Relaxed structures from a DFT study of In on Ge's site at the intrinsic stacking fault on (111) in Ge (Fd-3m)

They can include metastable forms, forms that only their symmetry keeps from distorting, and reference structures, such as a clean host or a free molecule. Many lattices were held, and may come from another functional. Learned potentials proposed many of the starting structures, and made any amorphous part.

A periodic cell with the fault and a point defect at one site (191 Ge and 1 In atoms), relaxed in r2SCAN:
192
Lattice="12.0491 -6.9566 0 0 13.9131 0 0 0 26.2725" pbc="T T T"
Ge 6.023 -3.476 2.437
Ge 10.046 -3.485 2.433
Ge 4.007 0 2.433
Ge 8.033 0.001 2.44
Ge 2.003 3.471 2.433
Ge 6.026 3.48 2.437
Ge 10.045 3.488 2.433
Ge 0 6.955 2.437
Ge 4.016 6.958 2.44
Ge 8.042 6.957 2.433
Ge 2.004 10.444 2.433
Ge 0 0.001 2.543
Ge 8.033 -4.637 3.255
Ge 2.008 -1.159 3.298
Ge 6.018 -1.155 3.256
Ge 10.041 -1.165 3.256
Ge 0 2.321 3.298
Ge 4.016 2.32 3.255
Ge 8.038 2.324 3.256
Ge 2.008 5.791 3.256
Ge 6.031 5.801 3.256
Ge 10.04 5.798 3.298
Ge 0 9.277 3.255
Ge 4.011 9.28 3.256
Ge 8.033 -4.636 5.715
Ge 2.027 -1.169 5.743
Ge 6.023 -1.159 5.717
Ge 10.041 -1.156 5.717
Ge -0.001 2.344 5.743
Ge 4.014 2.32 5.715
Ge 8.03 2.322 5.717
Ge 2.005 5.8 5.717
Ge 6.023 5.797 5.717
Ge 10.02 5.788 5.743
Ge -0.001 9.279 5.715
Ge 4.017 9.278 5.717
Ge 10.041 -5.796 6.54
Ge 8.033 -2.317 6.536
Ge 2.006 1.161 6.54
Ge 6.022 1.16 6.536
Ge 10.039 1.163 6.536
Ge 4.013 4.64 6.536
Ge 12.048 4.641 6.54
Ge 2.008 8.12 6.536
Ge 6.024 8.117 6.536
Ge 4.028 -2.324 6.56
Ge 12.048 -2.302 6.56
Ge 8.019 4.633 6.56
Ge 10.038 -5.794 8.994
Ge 4.024 -2.322 9.008
Ge 8.032 -2.317 8.992
Ge 12.047 -2.307 9.008
Ge 2.008 1.163 8.994
Ge 6.022 1.161 8.992
Ge 10.039 1.163 8.992
Ge 4.014 4.64 8.992
Ge 8.022 4.635 9.008
Ge 12.047 4.638 8.994
Ge 2.007 8.119 8.992
Ge 6.023 8.118 8.992
Ge 12.047 -6.954 9.818
Ge 6.03 -3.48 9.827
Ge 10.039 -3.475 9.82
Ge 4.016 0.002 9.82
Ge 8.031 0.002 9.818
Ge 12.047 0.01 9.827
Ge 2.007 3.481 9.82
Ge 6.016 3.477 9.827
Ge 10.039 3.48 9.82
Ge 4.015 6.959 9.818
Ge 8.03 6.959 9.82
Ge 2.007 10.436 9.82
Ge 6.027 -3.479 12.298
Ge 10.038 -3.477 12.292
Ge -0.001 0.002 12.291
Ge 4.016 0.003 12.292
Ge 8.032 0.002 12.292
Ge 2.008 3.479 12.292
Ge 6.02 3.478 12.298
Ge 10.041 3.479 12.292
Ge -0.001 6.962 12.298
Ge 4.015 6.958 12.292
Ge 8.031 6.959 12.292
Ge 2.006 10.435 12.292
Ge 10.04 -5.796 13.123
Ge 4.014 -2.317 13.117
Ge 8.033 -2.316 13.125
Ge 2.007 1.161 13.123
Ge 6.024 1.159 13.125
Ge 10.038 1.162 13.125
Ge -0.001 4.638 13.117
Ge 4.014 4.64 13.125
Ge 8.033 4.64 13.117
Ge 2.009 8.118 13.125
Ge 6.023 8.116 13.125
Ge -0.001 11.596 13.123
Ge 10.041 -5.797 15.596
Ge 4.012 -2.316 15.587
Ge 8.033 -2.318 15.597
Ge 2.008 1.16 15.596
Ge 6.025 1.159 15.597
Ge 10.04 1.16 15.597
Ge 0 4.634 15.587
Ge 4.016 4.639 15.597
Ge 8.037 4.64 15.587
Ge 2.009 8.116 15.597
Ge 6.024 8.116 15.597
Ge 0 11.595 15.596
Ge 6.019 -3.474 16.412
Ge 10.042 -3.478 16.42
Ge 0 0 16.424
Ge 4.016 -0.001 16.42
Ge 8.033 0 16.423
Ge 2.007 3.478 16.42
Ge 6.031 3.482 16.412
Ge 10.041 3.48 16.42
Ge 0 6.95 16.412
Ge 4.016 6.957 16.423
Ge 8.034 6.956 16.42
Ge 2.009 10.436 16.42
Ge 6.015 -3.473 18.863
Ge 10.042 -3.481 18.874
Ge 0.001 -0.001 18.88
Ge 4.015 0 18.874
Ge 8.034 -0.001 18.878
Ge 2.009 3.475 18.874
Ge 6.037 3.484 18.863
Ge 10.044 3.479 18.874
Ge 0.001 6.943 18.863
Ge 4.017 6.956 18.878
Ge 8.036 6.957 18.874
Ge 2.007 10.435 18.874
Ge 8.02 -4.63 19.675
Ge 2.009 -1.16 19.704
Ge 6.023 -1.158 19.696
Ge 10.041 -1.164 19.696
Ge 0.001 2.318 19.704
Ge 4.031 2.326 19.675
Ge 8.037 2.319 19.696
Ge 2.01 5.793 19.696
Ge 6.028 5.799 19.696
Ge 10.042 5.797 19.704
Ge 0.001 9.259 19.675
Ge 4.014 9.276 19.696
Ge 8.019 -4.63 22.123
Ge 4.034 2.327 22.123
Ge 0.002 9.256 22.123
Ge 2.004 -1.157 22.163
Ge 6.023 -1.157 22.155
Ge 10.041 -1.165 22.155
Ge 0.002 2.311 22.163
Ge 8.038 2.319 22.155
Ge 2.011 5.792 22.155
Ge 6.029 5.799 22.155
Ge 10.048 5.799 22.163
Ge 4.014 9.276 22.155
Ge 10.011 -5.78 22.96
Ge 4.014 -2.318 22.978
Ge 8.029 -2.32 22.974
Ge 2.042 1.177 22.96
Ge 6.028 1.163 22.974
Ge 10.045 1.154 22.974
Ge 0.002 4.633 22.978
Ge 4.023 4.637 22.974
Ge 8.038 4.639 22.978
Ge 2.007 8.111 22.974
Ge 6.024 8.119 22.974
Ge 0.002 11.557 22.96
Ge 9.958 -5.749 25.395
Ge 4.006 -2.312 25.437
Ge 8.016 -2.301 25.434
Ge 10.036 1.135 25.434
Ge 2.093 1.207 25.395
Ge 6.05 1.166 25.434
Ge 0.001 4.624 25.437
Ge 8.045 4.644 25.437
Ge 4.036 4.655 25.434
Ge 2.016 8.091 25.434
Ge 6.001 8.123 25.434
Ge 0.001 11.498 25.395
Ge 6.016 -3.473 26.25
Ge 10.012 -3.464 26.241
Ge 4.045 0.019 26.241
Ge 10.045 3.445 26.241
Ge 2.039 3.493 26.241
Ge 6.035 3.483 26.25
Ge 0.001 6.945 26.25
Ge 8.006 6.975 26.241
Ge 2.006 10.401 26.241
In 0.001 0 26.255
Ge 8.034 0 26.253
Ge 4.017 6.956 26.253
